Relaxed point defects in Cu2CdSiTe2Se2 (Fmm2)

Each is one defect in a periodic cell, named by the atoms that it adds and removes. Nearby atoms may have rearranged, and its site needn't be the most stable one. Unless it was free, the lattice is the bulk crystal's, which may come from another functional.

One interstitial Cd atom (Cd7Cu12Se12Si6Te12, charge +1, atomic moments summing to 0.6 μB), relaxed in r2SCAN+rVV10:
49
Lattice="-4.1736 8.4191 5.6345 -4.1736 8.4191 -5.6345 -8.3473 -8.4191 0" pbc="T T T"
Se -10.7 4.103 -4.499
Se -6.028 4.148 -4.47
Se -6.333 8.393 -4.522
Se -10.221 -0.039 -4.374
Si -8.169 8.404 -3.156
Si -12.538 4.026 -3.087
Cd -8.378 4.105 -3.125
Si -8.363 -0.006 -2.956
Si -4.194 4.209 -3.033
Cd -4.16 8.348 -2.976
Cd -11.041 8.445 -1.935
Te -8.307 6.44 -1.554
Te -12.529 5.955 -1.461
Te -8.293 10.348 -1.508
Te -8.376 -1.947 -1.367
Te -8.365 1.939 -1.37
Te -12.529 2.169 -1.397
Te -4.217 2.312 -1.385
Te -4.165 6.11 -1.393
Cu -14.676 6.367 -0.066
Cu -10.401 6.425 -0.074
Cu -10.416 10.463 -0.057
Cu -2.093 2.085 -0.025
Cu -6.299 6.305 -0.033
Cu -6.285 10.574 0.026
Cu -10.464 14.665 0.004
Cu -10.452 -2.107 0.09
Cu -6.292 -2.143 0.067
Cu -10.454 2.121 0.079
Cu -6.298 2.08 0.082
Se -10.214 4.296 1.131
Se -6.225 8.414 1.114
Se -10.213 -4.27 1.173
Se -10.815 0.006 1.206
Se -5.92 -0.03 1.197
Se -6.526 4.244 1.163
Se -6.534 12.678 1.163
Se -10.682 8.433 1.263
Cd -4.201 4.209 2.503
Cd -12.537 4.311 2.504
Si -8.377 4.39 2.541
Si -4.396 8.428 2.484
Cd -8.403 8.505 2.655
Cd -9.845 -0.017 3.695
Te -12.597 1.977 4.082
Te -4.267 6.485 4.123
Te -8.379 2.465 4.18
Te -8.384 6.253 4.22
Cu -10.511 1.976 5.568

One interstitial Si atom (Cd6Cu12Se12Si7Te12, charge +4), loosely relaxed in r2SCAN+rVV10:
49
Lattice="-4.1736 8.4191 5.6345 -4.1736 8.4191 -5.6345 -8.3473 -8.4191 0" pbc="T T T"
Se -6.372 8.417 -4.546
Se -10.152 -0.012 -4.403
Se -10.676 4.21 -4.245
Cd -12.478 0.047 -3.062
Si -12.765 4.135 -3.085
Si -8.097 8.492 -3.065
Si -8.276 -0.115 -3.05
Cd -7.917 3.873 -3.034
Si -4.11 4.197 -3.044
Si -10.442 6.332 -2.965
Te -12.697 6.286 -1.605
Te -8.178 6.365 -1.573
Te -4.226 6.175 -1.496
Te -8.303 -2.014 -1.4
Te -8.416 1.779 -1.384
Te -12.544 2.299 -1.435
Te -4.193 2.258 -1.441
Te -8.285 10.339 -1.421
Cu -10.448 6.302 -0.275
Cu -10.467 -2.132 -0.091
Cu -2.082 2.075 -0.079
Cu -6.338 2.348 -0.147
Cu -14.521 10.383 -0.092
Cu -10.498 2.16 0.048
Cu -10.36 10.456 0.046
Cu -6.236 10.54 0.02
Cu -6.269 -2.107 0.189
Cu -14.776 6.343 0.177
Cu -6.125 6.335 0.159
Se -10.848 -0.016 1.023
Se -10.311 -4.246 1.057
Se -10.219 4.275 1.1
Se -10.661 8.337 1.085
Se -10.037 12.604 1.067
Se -6.55 4.266 1.234
Se -6.117 8.453 1.232
Se -6.423 12.624 1.215
Se -6.02 -0.003 1.424
Cd -4.213 4.136 2.535
Cd -8.836 0.367 2.589
Cd -12.462 4.175 2.566
Si -8.425 4.339 2.601
Cd -8.444 8.422 2.58
Si -4.232 8.416 2.579
Te -4.11 6.425 4.12
Te -12.476 1.931 4.194
Te -8.265 2.431 4.249
Te -8.347 6.221 4.291
Cu -6.178 6.295 5.577

One interstitial Si atom (Cd6Cu12Se12Si7Te12, charge +2), loosely relaxed in r2SCAN+rVV10:
49
Lattice="-4.1736 8.4191 5.6345 -4.1736 8.4191 -5.6345 -8.3473 -8.4191 0" pbc="T T T"
Cu -6.325 6.296 -5.57
Se -10.65 4.19 -4.474
Se -6.013 4.196 -4.457
Se -6.502 8.425 -4.457
Se -10.297 -0.025 -4.253
Si -12.521 4.15 -3.085
Cd -8.33 4.216 -3.075
Si -4.16 4.229 -3.059
Si -8.262 0.004 -3.004
Si -8.338 8.415 -3.042
Cd -4.371 8.413 -2.906
Te -4.168 2.271 -1.494
Te -12.465 6.132 -1.491
Te -8.354 -1.94 -1.43
Te -8.311 1.952 -1.438
Te -12.501 2.295 -1.403
Te -4.175 6.116 -1.404
Te -8.371 6.476 -1.449
Te -8.336 10.352 -1.44
Cu -6.262 -2.151 -0.033
Cu -10.437 -2.088 0.005
Cu -10.396 2.098 -0.004
Cu -6.229 2.14 -0.005
Cu -2.171 2.115 0.043
Cu -14.641 6.347 -0.047
Cu -10.433 6.301 0.032
Cu -6.297 6.307 -0.012
Cu -10.415 10.52 0.014
Cu -6.264 10.545 0.002
Se -5.931 -0.015 1.083
Se -10.671 8.417 1.149
Se -6.02 8.414 1.126
Se -10.192 -4.213 1.157
Se -10.651 0.01 1.155
Se -10.195 4.191 1.172
Se -6.486 4.221 1.172
Se -6.481 12.658 1.162
Cd -8.165 0.015 2.425
Cd -4.154 4.143 2.516
Cd -12.5 4.265 2.528
Cd -8.328 8.428 2.523
Si -4.191 8.416 2.545
Si -8.34 4.259 2.558
Te -12.62 1.966 4.185
Te -8.302 2.295 4.162
Te -8.338 6.17 4.17
Te -4.287 6.441 4.165
Si -10.351 0.003 4.349
Cu -10.465 2.053 5.62

One interstitial Si atom (Cd6Cu12Se12Si7Te12, charge +1, atomic moments summing to 0.6 μB), relaxed in r2SCAN+rVV10:
49
Lattice="-4.1736 8.4191 5.6345 -4.1736 8.4191 -5.6345 -8.3473 -8.4191 0" pbc="T T T"
Cu -6.402 6.283 -5.533
Se -10.64 4.162 -4.491
Se -6.036 4.167 -4.46
Se -6.513 8.431 -4.432
Se -10.261 -0.026 -4.219
Si -12.508 4.156 -3.091
Cd -8.34 4.232 -3.075
Si -4.17 4.22 -3.071
Si -8.256 0.009 -2.984
Si -8.338 8.408 -3.006
Cd -4.323 8.401 -2.924
Te -4.2 2.255 -1.515
Te -12.483 6.142 -1.517
Te -8.307 -1.963 -1.446
Te -8.281 1.98 -1.447
Te -12.553 2.296 -1.42
Te -4.204 6.1 -1.419
Te -8.36 6.468 -1.421
Te -8.334 10.328 -1.391
Cu -10.424 -2.131 -0.085
Cu -10.408 2.148 -0.097
Cu -14.687 6.37 -0.073
Cu -6.25 -2.14 0.007
Cu -6.229 2.144 0.018
Cu -10.459 6.318 0.013
Cu -6.287 6.369 0.044
Cu -10.468 10.496 -0.007
Cu -2.252 2.145 0.081
Cu -6.269 10.503 0.088
Se -10.587 0.014 0.961
Se -5.939 -0.008 1.13
Se -10.174 4.198 1.147
Se -10.215 -4.181 1.186
Se -6.459 4.242 1.179
Se -10.648 8.412 1.183
Se -5.846 8.415 1.212
Se -6.479 12.665 1.165
Cd -8.264 0.013 2.351
Cd -12.476 4.245 2.514
Cd -8.203 8.436 2.462
Cd -4.155 4.137 2.584
Si -8.323 4.264 2.558
Si -12.252 -0.003 2.663
Te -8.343 2.284 4.132
Te -8.368 6.199 4.147
Te -12.712 2.025 4.216
Te -4.357 6.396 4.231
Si -10.426 -0.017 4.262
Cu -10.544 2.001 5.572

Se in place of one Cu atom (Cd6Cu11Se13Si6Te12, charge +1), loosely relaxed in r2SCAN+rVV10:
48
Lattice="-4.1736 8.4191 5.6345 -4.1736 8.4191 -5.6345 -8.3473 -8.4191 0" pbc="T T T"
Cu -6.298 6.279 -5.604
Se -10.52 1.971 -4.596
Se -6.005 4.171 -4.477
Se -6.551 8.428 -4.516
Se -10.21 -0.501 -4.242
Cd -8.352 4.149 -3.122
Si -4.153 4.184 -3.067
Si -12.579 4.322 -3.054
Si -8.386 8.444 -3.091
Si -8.279 -0.105 -3.017
Cd -4.337 8.434 -3.029
Te -8.344 1.895 -1.464
Te -12.499 2.323 -1.491
Te -4.154 2.261 -1.461
Te -4.162 6.131 -1.462
Te -8.373 6.473 -1.518
Te -8.339 10.37 -1.471
Te -8.324 -2.018 -1.404
Te -12.514 6.227 -1.441
Cu -6.186 -1.857 -0.114
Cu -2.014 2.082 -0.113
Cu -14.632 6.058 -0.109
Cu -6.293 6.341 -0.101
Cu -10.484 10.541 -0.121
Cu -6.248 10.469 -0.072
Cu -10.451 -2.137 -0.005
Cu -10.452 2.082 -0.014
Cu -6.261 2.183 -0.048
Cu -10.418 6.342 -0.009
Se -10.154 4.208 1.103
Se -6.458 4.274 1.117
Se -10.665 8.443 1.138
Se -6 8.401 1.121
Se -10.227 -4.244 1.156
Se -6.57 -3.854 1.194
Se -10.672 -0.017 1.151
Se -6.097 0.115 1.203
Se -6.444 12.508 1.216
Cd -12.403 4.167 2.546
Si -8.304 4.24 2.525
Cd -4.192 4.225 2.533
Cd -8.328 8.477 2.478
Cd -8.412 0.129 2.625
Si -4.171 8.4 2.562
Te -8.303 6.226 4.1
Te -12.41 1.892 4.198
Te -8.445 2.409 4.204
Te -4.216 6.469 4.192

Se in place of one Cd atom (Cd5Cu12Se13Si6Te12, charge +2), loosely relaxed in r2SCAN+rVV10:
48
Lattice="-4.1736 8.4191 5.6345 -4.1736 8.4191 -5.6345 -8.3473 -8.4191 0" pbc="T T T"
Se -10.658 4.223 -4.501
Se -6.047 4.224 -4.516
Si -4.196 4.243 -3.158
Si -8.256 0.007 -3.109
Si -12.522 4.173 -3.148
Cd -8.349 4.227 -3.087
Si -8.425 8.425 -3.051
Se -4.314 8.404 -2.912
Te -8.365 -1.932 -1.505
Te -8.326 1.946 -1.502
Te -8.319 6.484 -1.465
Te -8.29 10.365 -1.461
Te -12.481 2.199 -1.427
Te -4.224 2.424 -1.403
Te -12.487 5.996 -1.395
Te -4.153 6.218 -1.418
Cu -10.414 -2.081 0.003
Cu -6.332 -2.068 -0.009
Cu -2.14 -2.063 -0.04
Cu -10.39 2.085 -0.004
Cu -6.314 2.106 0.025
Cu -2.116 2.067 -0.039
Cu -14.58 6.347 -0.008
Cu -10.39 6.342 0.008
Cu -6.242 6.354 0.023
Cu -14.562 10.517 0.007
Cu -10.383 10.517 -0.031
Cu -6.211 10.499 0.019
Se -10.23 -4.228 1.141
Se -2.517 0.008 1.066
Se -14.22 8.426 1.1
Se -10.65 0.001 1.207
Se -6.094 0.004 1.181
Se -10.199 4.196 1.158
Se -6.497 4.232 1.171
Se -10.548 8.435 1.181
Se -6.025 8.425 1.239
Se -6.478 12.641 1.151
Cd -8.366 -0.086 2.631
Si -12.507 0.004 2.624
Cd -12.501 4.192 2.565
Si -8.354 4.187 2.578
Cd -4.199 4.224 2.584
Cd -8.316 8.474 2.659
Te -12.501 1.95 4.214
Te -8.315 2.235 4.191
Te -8.407 6.132 4.193
Te -4.17 6.481 4.214

Se in place of one Si atom (Cd6Cu12Se13Si5Te12, charge +1, atomic moments summing to 0.8 μB), relaxed in r2SCAN+rVV10:
48
Lattice="-4.1736 8.4191 5.6345 -4.1736 8.4191 -5.6345 -8.3473 -8.4191 0" pbc="T T T"
Cu -10.385 2.135 -5.541
Cu -6.315 6.274 -5.48
Se -10.716 4.262 -4.475
Se -10.211 -0.01 -4.411
Se -6.02 4.136 -4.43
Se -6.499 8.422 -4.388
Cd -8.383 4.225 -3.141
Si -8.347 -0.018 -3.05
Si -12.554 4.25 -3.039
Si -4.16 4.179 -3.028
Si -8.37 8.429 -3.03
Cd -4.182 8.423 -3.013
Te -8.277 -1.996 -1.5
Te -8.242 1.974 -1.506
Te -12.536 6.203 -1.463
Te -8.421 6.451 -1.475
Te -8.392 10.399 -1.47
Te -4.144 2.228 -1.447
Te -12.479 2.309 -1.446
Te -4.137 6.125 -1.435
Cu -10.346 -2.09 -0.059
Cu -10.315 2.168 -0.092
Cu -6.311 6.287 -0.093
Cu -6.279 10.528 -0.091
Cu -6.224 -2.067 -0.022
Cu -6.22 2.116 0.009
Cu -10.476 6.299 0.01
Cu -10.466 10.49 -0.015
Cu -2.132 2.128 0.104
Cu -14.553 6.283 0.08
Se -10.393 0.047 0.899
Se -6.256 8.404 0.937
Se -10.243 -4.165 1.203
Se -6.004 0.008 1.168
Se -10.193 4.206 1.178
Se -6.493 4.222 1.161
Se -10.691 8.406 1.165
Se -6.475 12.582 1.185
Cd -8.334 0.027 2.497
Cd -8.372 8.41 2.506
Cd -12.508 4.104 2.571
Si -8.338 4.218 2.59
Cd -4.219 4.293 2.592
Se -4.224 8.381 2.686
Te -8.365 2.268 4.179
Te -8.3 6.165 4.188
Te -12.517 1.966 4.4
Te -4.199 6.415 4.441

Te in place of one Cu atom (Cd6Cu11Se12Si6Te13, charge +1), loosely relaxed in r2SCAN+rVV10:
48
Lattice="-4.1736 8.4191 5.6345 -4.1736 8.4191 -5.6345 -8.3473 -8.4191 0" pbc="T T T"
Te -9.935 2.95 -4.833
Se -6.547 8.38 -4.527
Se -10.934 5.166 -3.944
Cd -12.493 -0.022 -3.266
Si -4.082 4.154 -3.074
Si -8.361 8.344 -3.081
Si -8.312 -0.124 -3.044
Cd -7.956 3.997 -2.992
Si -12.863 4.35 -3.014
Te -12.499 2.266 -1.629
Te -4.213 6.172 -1.576
Te -8.43 -2.06 -1.474
Te -8.415 6.354 -1.532
Te -8.262 10.26 -1.461
Te -4.104 2.258 -1.437
Te -8.285 1.769 -1.349
Te -12.683 6.199 -1.296
Cu -6.34 -1.709 -0.158
Cu -10.552 -2.138 -0.052
Cu -10.473 2.106 -0.087
Cu -1.944 2.056 -0.107
Cu -6.321 6.339 -0.142
Cu -6.154 10.444 -0.087
Cu -6.167 2.223 0.008
Cu -10.472 6.279 -0.019
Cu -10.331 10.426 -0.032
Cu -10.459 14.687 -0.007
Cu -14.795 6.165 0.099
Se -10.387 -4.254 1.097
Se -10.766 -0.015 1.073
Se -10.268 4.161 1.147
Se -6.573 4.292 1.14
Se -14.254 8.299 1.097
Se -6.072 8.362 1.133
Se -10.02 12.551 1.081
Se -10.627 8.363 1.186
Se -6.389 12.487 1.219
Se -6.11 0.184 1.281
Cd -8.567 -0.068 2.542
Cd -4.313 4.072 2.531
Si -8.425 4.273 2.535
Si -4.236 8.33 2.537
Cd -8.327 8.415 2.574
Cd -12.489 4.005 2.675
Te -8.187 2.28 4.107
Te -4.234 6.355 4.114
Te -12.319 1.73 4.223
Te -8.391 6.156 4.22

Te in place of one Cd atom (Cd5Cu12Se12Si6Te13, charge +2), loosely relaxed in r2SCAN+rVV10:
48
Lattice="-4.1736 8.4191 5.6345 -4.1736 8.4191 -5.6345 -8.3473 -8.4191 0" pbc="T T T"
Se -10.662 4.213 -4.488
Se -6.038 4.22 -4.484
Te -4.263 8.373 -3.357
Si -12.518 4.214 -3.13
Cd -8.357 4.215 -3.08
Si -4.179 4.194 -3.137
Si -8.186 0.009 -3.041
Si -8.523 8.427 -3.007
Te -8.35 -1.94 -1.472
Te -8.339 1.952 -1.462
Te -12.502 2.219 -1.488
Te -4.147 6.191 -1.475
Te -8.332 6.476 -1.453
Te -4.21 2.39 -1.379
Te -12.468 6.031 -1.389
Te -8.313 10.374 -1.445
Cu -10.436 -2.076 -0.01
Cu -6.307 -2.087 0.003
Cu -2.099 -2.076 0.002
Cu -10.454 2.073 -0.016
Cu -6.317 2.105 0.044
Cu -2.076 2.119 -0.01
Cu -14.574 6.332 -0.005
Cu -10.382 6.325 0.035
Cu -6.222 6.358 -0.01
Cu -14.564 10.524 0.005
Cu -10.396 10.528 -0.009
Cu -6.202 10.499 -0.008
Se -2.617 0.025 1.077
Se -14.124 8.423 1.113
Se -10.239 -4.194 1.169
Se -10.68 -0.005 1.205
Se -6.16 -0.006 1.202
Se -10.199 4.176 1.165
Se -6.492 4.245 1.161
Se -10.521 8.435 1.201
Se -6.024 8.424 1.222
Se -6.467 12.631 1.152
Cd -8.427 -0.06 2.644
Cd -12.493 4.197 2.578
Si -8.343 4.197 2.578
Cd -4.217 4.233 2.595
Si -4.176 8.426 2.622
Cd -8.288 8.455 2.679
Te -12.493 1.947 4.222
Te -8.314 2.258 4.193
Te -8.373 6.123 4.211
Te -4.165 6.491 4.223

Te in place of one Cd atom (Cd5Cu12Se12Si6Te13, charge +1, atomic moments summing to 0.7 μB), loosely relaxed in r2SCAN+rVV10:
48
Lattice="-4.1736 8.4191 5.6345 -4.1736 8.4191 -5.6345 -8.3473 -8.4191 0" pbc="T T T"
Cu -10.384 2.117 -5.572
Cu -6.18 6.322 -5.576
Se -10.034 0.014 -4.455
Se -10.679 4.245 -4.467
Se -6.04 4.201 -4.442
Te -4.422 8.034 -3.489
Si -4.162 4.149 -3.108
Cd -8.393 4.218 -3.067
Si -8.227 0.02 -3.034
Si -12.514 4.236 -3.044
Si -8.558 8.446 -3
Te -8.322 -1.943 -1.469
Te -12.481 2.262 -1.495
Te -4.137 6.114 -1.465
Te -8.323 6.491 -1.451
Te -8.306 1.963 -1.448
Te -4.173 2.308 -1.409
Te -12.471 6.145 -1.407
Te -8.318 10.384 -1.436
Cu -10.401 -2.068 0.003
Cu -6.26 -2.077 -0.005
Cu -10.425 2.137 -0.037
Cu -6.264 2.116 0.022
Cu -2.048 2.146 -0.009
Cu -14.561 6.345 0.014
Cu -10.386 6.332 0.024
Cu -6.219 6.338 0.001
Cu -10.394 10.523 -0.001
Cu -6.181 10.517 -0.043
Se -2.71 0.048 1.021
Se -6.478 12.623 1.146
Se -10.218 -4.18 1.189
Se -10.701 0.032 1.156
Se -6.192 0.011 1.206
Se -10.19 4.207 1.181
Se -6.495 4.235 1.171
Se -10.556 8.439 1.206
Se -6.02 8.427 1.193
Si -12.524 0.016 2.598
Cd -8.477 0.006 2.622
Cd -12.51 4.196 2.559
Si -8.345 4.206 2.597
Cd -4.2 4.225 2.574
Cd -8.288 8.405 2.64
Te -12.47 1.947 4.225
Te -8.325 2.273 4.217
Te -8.312 6.121 4.224
Te -4.133 6.491 4.181

Te in place of one Si atom (Cd6Cu12Se12Si5Te13, charge +2), relaxed in r2SCAN+rVV10:
48
Lattice="-4.1736 8.4191 5.6345 -4.1736 8.4191 -5.6345 -8.3473 -8.4191 0" pbc="T T T"
Cu -10.31 2.151 -5.503
Cu -6.331 6.258 -5.452
Se -10.717 4.279 -4.472
Se -10.225 -0.013 -4.411
Se -6.022 4.121 -4.42
Se -6.5 8.425 -4.4
Si -8.36 -0.003 -3.06
Cd -8.39 4.217 -3.138
Si -4.152 4.168 -3.026
Si -12.566 4.253 -3.038
Si -8.366 8.434 -3.035
Cd -4.197 8.419 -3.019
Te -8.277 -1.953 -1.485
Te -8.234 1.974 -1.496
Te -4.138 2.215 -1.452
Te -12.479 2.306 -1.455
Te -12.536 6.202 -1.465
Te -8.43 6.452 -1.487
Te -8.381 10.391 -1.467
Te -4.151 6.117 -1.443
Cu -10.359 -2.109 -0.079
Cu -10.316 2.179 -0.101
Cu -6.334 6.233 -0.116
Cu -6.269 10.538 -0.094
Cu -6.216 -2.073 -0.028
Cu -6.207 2.105 0.012
Cu -10.473 6.297 0.006
Cu -10.45 10.495 -0.016
Cu -2.139 2.138 0.111
Cu -14.53 6.269 0.095
Se -10.398 0.045 0.868
Se -6.3 8.374 0.871
Se -10.708 8.407 1.149
Se -10.265 -4.154 1.216
Se -6.001 0.001 1.162
Se -10.201 4.207 1.178
Se -6.497 4.202 1.161
Se -6.458 12.567 1.196
Cd -8.309 0.031 2.511
Cd -8.408 8.406 2.505
Cd -12.505 4.166 2.584
Si -8.343 4.225 2.587
Cd -4.238 4.266 2.587
Te -4.218 8.408 2.634
Te -8.344 2.276 4.168
Te -8.292 6.167 4.183
Te -12.478 2.08 4.485
Te -4.195 6.334 4.498

Te in place of one Si atom (Cd6Cu12Se12Si5Te13, charge +1, atomic moments summing to 0.8 μB), relaxed in r2SCAN+rVV10:
48
Lattice="-4.1736 8.4191 5.6345 -4.1736 8.4191 -5.6345 -8.3473 -8.4191 0" pbc="T T T"
Cu -10.354 2.14 -5.511
Cu -6.351 6.249 -5.444
Se -10.723 4.274 -4.47
Se -10.214 -0.008 -4.404
Se -5.996 4.113 -4.417
Se -6.494 8.419 -4.401
Cd -8.377 4.217 -3.169
Si -8.345 -0.006 -3.054
Si -12.559 4.249 -3.03
Si -4.139 4.176 -3.016
Si -8.36 8.423 -3.042
Cd -4.186 8.421 -3.018
Te -8.266 -1.974 -1.51
Te -8.229 1.985 -1.525
Te -8.433 6.436 -1.507
Te -8.398 10.388 -1.486
Te -4.135 2.236 -1.431
Te -12.489 2.299 -1.442
Te -4.153 6.132 -1.432
Te -12.54 6.194 -1.447
Cu -10.348 -2.1 -0.094
Cu -10.309 2.191 -0.125
Cu -6.336 6.26 -0.115
Cu -6.293 10.544 -0.103
Cu -6.223 -2.067 -0.024
Cu -6.218 2.12 0.01
Cu -10.469 6.289 0.006
Cu -10.46 10.488 -0.019
Cu -2.137 2.15 0.13
Cu -14.543 6.275 0.11
Se -10.291 0.057 0.862
Se -6.395 8.394 0.895
Se -10.708 8.401 1.143
Se -10.257 -4.139 1.224
Se -5.993 0.009 1.156
Se -10.187 4.203 1.177
Se -6.499 4.219 1.163
Se -6.448 12.569 1.213
Cd -8.272 0.023 2.54
Cd -12.483 4.135 2.582
Si -8.338 4.219 2.592
Cd -4.234 4.278 2.596
Cd -8.451 8.416 2.553
Te -4.21 8.376 2.564
Te -8.36 2.276 4.186
Te -8.3 6.16 4.192
Te -12.504 2.039 4.453
Te -4.207 6.347 4.5

Cu in place of one Se atom (Cd6Cu13Se11Si6Te12, charge -1), loosely relaxed in r2SCAN+rVV10:
48
Lattice="-4.1736 8.4191 5.6345 -4.1736 8.4191 -5.6345 -8.3473 -8.4191 0" pbc="T T T"
Cu -6.226 6.34 -5.628
Se -10.707 4.132 -4.466
Se -5.969 4.215 -4.463
Se -10.289 -0.018 -4.444
Se -6.411 8.419 -4.407
Cd -8.339 4.256 -3.203
Si -8.407 0.022 -3.08
Si -8.322 8.43 -3.062
Si -4.145 4.304 -3.004
Cd -12.518 0.105 -2.924
Si -12.467 4.215 -2.938
Te -12.577 6.374 -1.687
Te -8.221 2.012 -1.553
Te -8.394 6.455 -1.503
Te -8.254 -1.921 -1.443
Te -4.136 2.365 -1.388
Te -8.31 10.362 -1.442
Te -4.177 6.254 -1.258
Te -12.344 2.295 -1.178
Cu -10.299 -2.474 -0.123
Cu -1.991 2.048 -0.061
Cu -14.593 6.328 -0.1
Cu -10.57 6.293 -0.135
Cu -6.391 6.352 0.04
Cu -10.438 10.528 -0.016
Cu -6.234 10.502 0.034
Cu -6.222 -2.113 0.133
Cu -6.218 2.097 0.056
Cu -10.096 2.003 0.174
Cu -11.086 -0.166 0.686
Se -10.759 8.396 1.126
Se -6.009 0.01 1.248
Se -10.208 4.218 1.181
Se -6.548 4.224 1.198
Se -6.494 12.692 1.171
Se -10.161 -4.367 1.292
Se -6.434 8.421 1.254
Cd -8.891 0.325 1.916
Si -4.331 8.282 2.261
Cd -12.537 4.192 2.583
Si -8.378 4.229 2.638
Cd -4.232 4.215 2.594
Cd -8.634 8.466 2.718
Te -12.506 1.821 4.006
Te -8.328 2.209 4.133
Te -4.209 6.503 4.124
Te -8.347 6.154 4.265
Cu -10.459 2.056 5.528

Cu in place of one Se atom (Cd6Cu13Se11Si6Te12, charge -3), relaxed in r2SCAN+rVV10:
48
Lattice="-4.1736 8.4191 5.6345 -4.1736 8.4191 -5.6345 -8.3473 -8.4191 0" pbc="T T T"
Se -10.272 -0.055 -4.407
Se -10.626 4.113 -4.392
Se -6.342 8.328 -4.41
Cd -8.233 4.202 -3.178
Si -8.351 -0.03 -3.091
Si -4.385 4.658 -3.123
Si -8.267 8.359 -3.092
Si -12.414 4.172 -2.871
Cd -4.153 8.265 -2.786
Te -8.126 -2.03 -1.583
Te -12.452 6.326 -1.596
Te -8.298 10.357 -1.563
Te -8.231 1.929 -1.503
Te -8.224 6.421 -1.457
Te -4.15 2.581 -1.383
Te -12.355 2.221 -1.206
Te -3.819 6.442 -0.722
Cu -10.504 10.342 -0.266
Cu -10.414 6.244 -0.106
Cu -14.545 6.319 -0.125
Cu -10.341 14.637 -0.053
Cu -6.188 2.079 0.048
Cu -6.287 10.517 0.002
Cu -6.17 -2.183 0.114
Cu -2.118 2.078 0.109
Cu -10.135 1.962 0.191
Cu -6.228 6.451 0.169
Cu -9.799 -2.059 0.287
Cu -11.185 -0.175 0.836
Se -10.292 12.405 0.921
Se -10.689 8.365 1.123
Se -6.578 12.686 1.076
Se -5.961 -0.048 1.227
Se -10.222 4.166 1.18
Se -6.56 4.226 1.205
Se -10.066 -4.253 1.348
Se -6.483 8.531 1.374
Cd -8.877 0.028 1.849
Si -4.362 8.599 2.386
Cd -12.682 4.129 2.451
Si -8.393 4.179 2.62
Cd -4.184 4.308 2.552
Cd -8.669 8.632 2.873
Te -8.432 2.06 3.985
Te -4.148 6.616 4.083
Te -12.611 1.99 4.215
Te -8.314 6.14 4.209
Cu -10.445 2.025 5.57

Cu in place of one Se atom (Cd6Cu13Se11Si6Te12, charge -2, atomic moments summing to 0.6 μB), loosely relaxed in r2SCAN+rVV10:
48
Lattice="-4.1736 8.4191 5.6345 -4.1736 8.4191 -5.6345 -8.3473 -8.4191 0" pbc="T T T"
Se -10.301 -0.027 -4.429
Se -10.673 4.127 -4.433
Se -6.389 8.349 -4.423
Cd -8.283 4.211 -3.204
Si -8.392 -0.008 -3.101
Si -8.31 8.385 -3.094
Si -4.253 4.485 -3.046
Si -12.448 4.205 -2.914
Cd -4.183 8.419 -2.857
Te -12.518 6.361 -1.651
Te -8.163 -1.993 -1.56
Te -8.241 1.954 -1.531
Te -8.3 6.427 -1.498
Te -8.325 10.356 -1.526
Te -4.143 2.486 -1.381
Te -12.369 2.282 -1.198
Te -3.984 6.436 -0.899
Cu -10.507 10.434 -0.188
Cu -14.569 6.328 -0.109
Cu -10.48 6.285 -0.137
Cu -6.207 2.074 0.04
Cu -2.062 2.052 0.04
Cu -6.286 10.509 -0.001
Cu -10.368 14.676 -0.049
Cu -9.997 -2.256 0.1
Cu -6.196 -2.143 0.119
Cu -6.336 6.407 0.124
Cu -10.132 1.955 0.182
Cu -11.207 -0.198 0.703
Se -10.226 12.507 1.022
Se -10.228 4.187 1.147
Se -10.74 8.396 1.105
Se -6.545 12.684 1.103
Se -6.011 -0.024 1.239
Se -6.571 4.217 1.188
Se -10.12 -4.31 1.315
Se -6.499 8.496 1.32
Cd -8.966 0.137 1.867
Si -4.38 8.466 2.319
Cd -12.62 4.147 2.477
Si -8.407 4.208 2.607
Cd -4.228 4.258 2.559
Cd -8.689 8.563 2.801
Te -8.413 2.13 4.021
Te -12.576 1.919 4.112
Te -4.172 6.559 4.077
Te -8.338 6.144 4.223
Cu -10.463 2.051 5.54

Cu in place of one Te atom (Cd6Cu13Se12Si6Te11, charge +1), relaxed in r2SCAN+rVV10:
48
Lattice="-4.1736 8.4191 5.6345 -4.1736 8.4191 -5.6345 -8.3473 -8.4191 0" pbc="T T T"
Cu -10.458 2.122 -5.471
Se -10.709 4.243 -4.461
Se -6.002 4.172 -4.465
Se -6.469 8.405 -4.482
Se -10.249 -0.053 -4.437
Si -8.346 -0.032 -3.058
Cd -8.334 4.204 -3.07
Si -4.138 4.184 -3.06
Si -12.53 4.197 -3.013
Si -8.344 8.44 -3.045
Cd -4.211 8.394 -3.014
Te -8.354 -2.031 -1.482
Te -4.044 2.207 -1.482
Te -8.384 10.394 -1.452
Te -8.286 1.919 -1.448
Te -12.528 2.254 -1.427
Te -12.5 6.145 -1.44
Te -4.169 6.108 -1.428
Te -8.368 6.48 -1.438
Cu -10.407 -2.066 -0.007
Cu -6.269 -2.076 -0.044
Cu -10.391 2.125 -0.035
Cu -6.159 2.071 -0.041
Cu -14.58 6.236 0.037
Cu -10.442 6.246 0.049
Cu -6.281 6.254 -0.001
Cu -10.53 10.492 -0.037
Cu -6.297 10.499 -0.002
Cu -10.37 14.683 -0.042
Cu -2.091 2.166 0.135
Se -10.196 -4.171 1.196
Se -10.683 0.039 1.167
Se -6.018 -0.015 1.174
Se -6.527 4.157 1.183
Se -10.678 8.395 1.168
Se -5.993 8.382 1.17
Se -6.409 12.574 1.246
Se -10.297 4.153 1.261
Cd -8.36 -0.043 2.522
Cd -8.329 8.351 2.512
Si -12.516 0.205 2.605
Si -8.394 4.175 2.588
Cd -4.228 4.3 2.601
Cd -12.536 3.808 2.864
Te -8.484 2.214 4.176
Te -8.32 6.117 4.196
Te -4.111 6.62 4.208
Cu -12.55 1.66 4.37
